Relaxed structures: Pnma Na2S5(110) on Pm-3m SrZrO3(110)

1 cell of Na2S5(110) on 4 of SrZrO3(110), with [001] along [1-10]; the film is strained by +2.0% and +1.9% in the plane and −1.3% along its normal. The learned potential PET-MAD placed the film on the substrate, for up to three pairs of terminations. DFT then relaxed up to 6 Å on each side of the interface, with the rest of the substrate held and the rest of the film rigid, and the same atoms of each slab alone.

The interface (24 Na, 84 O, 60 S, 28 Sr and 28 Zr atoms), relaxed in r2SCAN+rVV10:
224
Lattice="0 5.8546 0 -16.5593 0 0 0 0 56" pbc="T T F"
O -14.485 4.827 7.566
O -10.345 4.827 7.566
O -6.205 4.827 7.566
O -2.065 4.827 7.566
O -16.557 2.68 8.275
O -12.417 2.68 8.275
O -8.277 2.68 8.275
O -4.138 2.68 8.275
Sr -12.418 0.119 8.423
Sr -8.278 0.119 8.423
Sr -4.138 0.119 8.423
Sr 0.002 0.119 8.423
Zr -14.488 3.133 8.478
Zr -10.348 3.133 8.478
Zr -6.208 3.133 8.478
Zr -2.068 3.133 8.478
O -14.488 1.164 9.637
O -10.348 1.164 9.637
O -6.208 1.164 9.637
O -2.068 1.164 9.637
O -14.491 4.005 10.238
O -10.351 4.005 10.238
O -6.211 4.005 10.238
O -2.071 4.005 10.238
Zr -14.489 0.033 11.315
Zr -10.349 0.033 11.315
Zr -6.209 0.033 11.315
Zr -2.07 0.033 11.315
O -12.419 5.761 11.356
O -8.279 5.761 11.356
O -4.139 5.761 11.356
O 0 5.761 11.356
Sr -12.42 3.079 11.521
Sr -8.28 3.079 11.521
Sr -4.14 3.079 11.521
Sr 0 3.079 11.521
O -14.489 1.464 12.831
O -10.35 1.464 12.831
O -6.21 1.464 12.831
O -2.07 1.464 12.831
O -14.489 4.391 12.831
O -10.35 4.391 12.831
O -6.21 4.391 12.831
O -2.07 4.391 12.831
Sr -12.419 0 14.295
Sr -8.28 0 14.295
Sr -4.14 0 14.295
Sr 0 0 14.295
Zr -14.489 2.927 14.295
O -12.419 2.927 14.295
Zr -10.35 2.927 14.295
O -8.28 2.927 14.295
Zr -6.21 2.927 14.295
O -4.14 2.927 14.295
Zr -2.07 2.927 14.295
O 0 2.927 14.295
O -14.489 1.464 15.759
O -10.35 1.464 15.759
O -6.21 1.464 15.759
O -2.07 1.464 15.759
O -14.489 4.391 15.759
O -10.35 4.391 15.759
O -6.21 4.391 15.759
O -2.07 4.391 15.759
Zr -14.489 0 17.222
O -12.419 0 17.222
Zr -10.35 0 17.222
O -8.28 0 17.222
Zr -6.21 0 17.222
O -4.14 0 17.222
Zr -2.07 0 17.222
O 0 0 17.222
Sr -12.419 2.927 17.222
Sr -8.28 2.927 17.222
Sr -4.14 2.927 17.222
Sr 0 2.927 17.222
O -14.489 1.464 18.686
O -10.35 1.464 18.686
O -6.21 1.464 18.686
O -2.07 1.464 18.686
O -14.489 4.391 18.686
O -10.35 4.391 18.686
O -6.21 4.391 18.686
O -2.07 4.391 18.686
Sr -12.419 0 20.15
Sr -8.28 0 20.15
Sr -4.14 0 20.15
Sr 0 0 20.15
Zr -14.489 2.927 20.15
O -12.419 2.927 20.15
Zr -10.35 2.927 20.15
O -8.28 2.927 20.15
Zr -6.21 2.927 20.15
O -4.14 2.927 20.15
Zr -2.07 2.927 20.15
O 0 2.927 20.15
O -14.489 1.464 21.613
O -10.35 1.464 21.613
O -6.21 1.464 21.613
O -2.07 1.464 21.613
O -14.489 4.391 21.613
O -10.35 4.391 21.613
O -6.21 4.391 21.613
O -2.07 4.391 21.613
Sr -8.262 2.897 22.843
Sr -0.022 2.903 22.854
O -8.279 0.254 23.022
Sr -12.42 3.047 23.005
Sr -4.207 3.03 23.024
Zr -14.505 0.005 23.106
Zr -10.328 0.011 23.115
Zr -6.225 0.005 23.135
Zr -2.088 0.009 23.111
O -0.008 0.249 23.063
O -12.416 5.644 23.13
O -4.148 5.635 23.076
O -14.784 4.036 24.166
O -9.988 4.065 24.225
O -6.599 4.082 24.254
O -1.707 4.112 24.26
O -14.378 1.103 24.834
O -10.448 1.103 24.844
O -2.239 1.135 24.837
O -6.06 1.16 24.81
O -12.41 3.094 25.633
O -4.148 3.245 25.566
Zr -14.56 3.023 25.836
Sr -0.059 0.003 25.861
Zr -10.28 3.057 25.884
Zr -6.257 3.087 25.949
Zr -2.063 3.056 25.883
Sr -8.267 5.848 25.941
Sr -12.408 5.702 25.986
O -0.016 2.506 26.061
Sr -4.16 5.77 26.134
O -8.274 2.47 26.222
O -14.629 4.695 26.881
O -6.274 4.724 26.948
O -10.281 4.644 26.982
O -1.985 4.626 27.056
S -4.106 2.135 28.245
S -13.508 2.446 28.421
S -12.321 0.807 28.838
S -0.254 1.408 29.05
Na -14.805 5.184 28.953
Na -2.179 4.167 29.237
S -15.153 2.539 29.663
S -3.961 0.746 29.81
Na -9.846 1.502 29.938
S -5.815 5.74 30.186
S -0.393 0.011 30.546
S -11.476 3.872 30.968
S -7.652 2.534 31.13
Na -13.171 0.445 31.446
Na -4.934 3.223 31.605
S -6.654 0.869 31.817
S -10.476 5.424 31.893
S -2.152 3.44 32.312
S -12.625 2.958 32.43
S -14.513 3.846 32.43
Na -0.086 1.467 33.023
Na -8.125 4.503 33.159
S -1.891 5.007 33.649
S -3.66 0.223 33.847
S -14.424 5.416 33.755
S -9.756 2.256 34.276
S -5.806 3.527 34.39
Na -11.611 5.697 34.438
S -8.814 0.627 35.135
Na -2.948 2.78 35.107
S -4.825 5.106 35.276
S -10.939 3.146 35.719
S -12.792 2.183 35.786
S -0.184 2.515 35.77
Na -6.41 1.559 36.427
Na -14.69 4.478 36.42
S -12.634 0.591 37.084
S -0.02 0.914 37.055
S -1.878 5.808 37.141
S -8.003 3.857 37.563
Na -9.868 0.33 37.745
S -4.002 2.471 37.716
Na -1.195 3.259 38.411
S -7.009 5.428 38.45
S -3.052 0.855 38.582
S -9.151 2.885 39.002
S -14.938 3.552 39.086
S -11.02 3.775 39.128
Na -12.89 1.553 39.733
Na -4.613 4.48 39.731
S -14.762 5.177 40.35
S -10.831 5.416 40.371
S -0.066 0.223 40.463
S -6.162 2.256 40.891
S -2.213 3.527 41.005
Na -8.017 5.697 41.053
Na -15.914 2.78 41.722
S -5.22 0.627 41.75
S -1.231 5.106 41.892
S -7.346 3.146 42.335
S -9.198 2.183 42.402
S -13.15 2.515 42.385
Na -2.869 1.538 43.008
Na -11.074 4.449 43.045
S -9.005 0.548 43.639
S -12.977 0.885 43.644
S -14.836 5.811 43.742
S -0.453 2.425 44.27
S -4.438 3.8 44.267
Na -6.221 0.352 44.516
Na -14.222 3.264 44.959
S -3.466 5.437 45.033
S -16.016 0.874 45.194
S -5.626 2.94 45.747
S -7.539 3.803 45.745
S -11.437 3.573 45.821
Na -1.122 4.455 46.05
Na -9.375 1.527 46.164
S -7.559 5.402 46.998
S -13.181 0.271 47.119
S -11.306 5.166 47.142
S -15.43 3.659 47.535
Na -12.895 2.911 48.111
S -14.501 5.24 48.467

The strained slab of Pnma Na2S5(110) alone (24 Na and 60 S atoms), relaxed in r2SCAN+rVV10:
84
Lattice="0 5.8546 0 -16.5593 0 0 0 0 34.56" pbc="T T F"
S -13.179 2.313 6.869
Na -14.791 5.822 7.187
S -12.243 0.735 7.814
S -16.332 2.269 8.201
S -14.467 3.218 8.218
S -3.511 2.499 8.321
Na -1.775 4.511 9.187
Na -9.946 1.526 9.28
S -16.2 0.659 9.51
S -5.433 0.039 9.613
S -3.547 0.947 9.651
S -11.632 3.823 10.156
S -7.627 2.541 10.295
Na -13.42 0.353 10.384
Na -4.842 3.318 10.824
S -6.621 0.921 11.083
S -10.622 5.366 11.087
S -12.785 2.882 11.607
S -2.021 3.536 11.729
S -14.645 3.803 11.677
Na -0.009 1.543 12.301
Na -8.17 4.513 12.314
S -3.731 0.227 13.048
S -1.863 5.173 12.99
S -14.495 5.42 12.956
S -9.827 2.26 13.477
S -5.877 3.532 13.59
Na -11.682 5.701 13.638
S -8.885 0.632 14.335
Na -3.019 2.784 14.308
S -4.896 5.11 14.477
S -11.01 3.15 14.92
S -12.863 2.187 14.987
S -0.255 2.519 14.97
Na -6.481 1.563 15.627
Na -14.76 4.483 15.621
S -12.705 0.595 16.285
S -0.091 0.918 16.256
S -1.949 5.812 16.341
S -8.074 3.861 16.763
Na -9.939 0.334 16.945
S -4.073 2.475 16.916
Na -1.266 3.263 17.612
S -7.08 5.432 17.651
S -3.123 0.859 17.782
S -9.222 2.889 18.202
S -15.008 3.556 18.287
S -11.091 3.779 18.329
Na -12.961 1.558 18.934
Na -4.684 4.484 18.932
S -14.833 5.181 19.551
S -10.901 5.42 19.571
S -0.137 0.227 19.664
S -6.233 2.26 20.092
S -2.284 3.532 20.206
Na -8.088 5.701 20.254
Na -15.985 2.784 20.923
S -5.291 0.632 20.951
S -1.302 5.11 21.093
S -7.417 3.15 21.535
S -9.269 2.187 21.603
S -13.221 2.519 21.586
Na -2.94 1.543 22.209
Na -11.145 4.453 22.246
S -9.076 0.552 22.84
S -13.048 0.89 22.845
S -14.907 5.815 22.942
S -0.524 2.429 23.47
S -4.508 3.804 23.467
Na -6.292 0.356 23.716
Na -14.293 3.269 24.16
S -3.537 5.441 24.234
S -16.087 0.878 24.394
S -5.697 2.944 24.947
S -7.61 3.807 24.946
S -11.508 3.577 25.021
Na -1.193 4.459 25.25
Na -9.446 1.531 25.365
S -7.63 5.406 26.199
S -13.252 0.275 26.32
S -11.377 5.17 26.342
S -15.501 3.663 26.735
Na -12.966 2.916 27.312
S -14.572 5.244 27.668
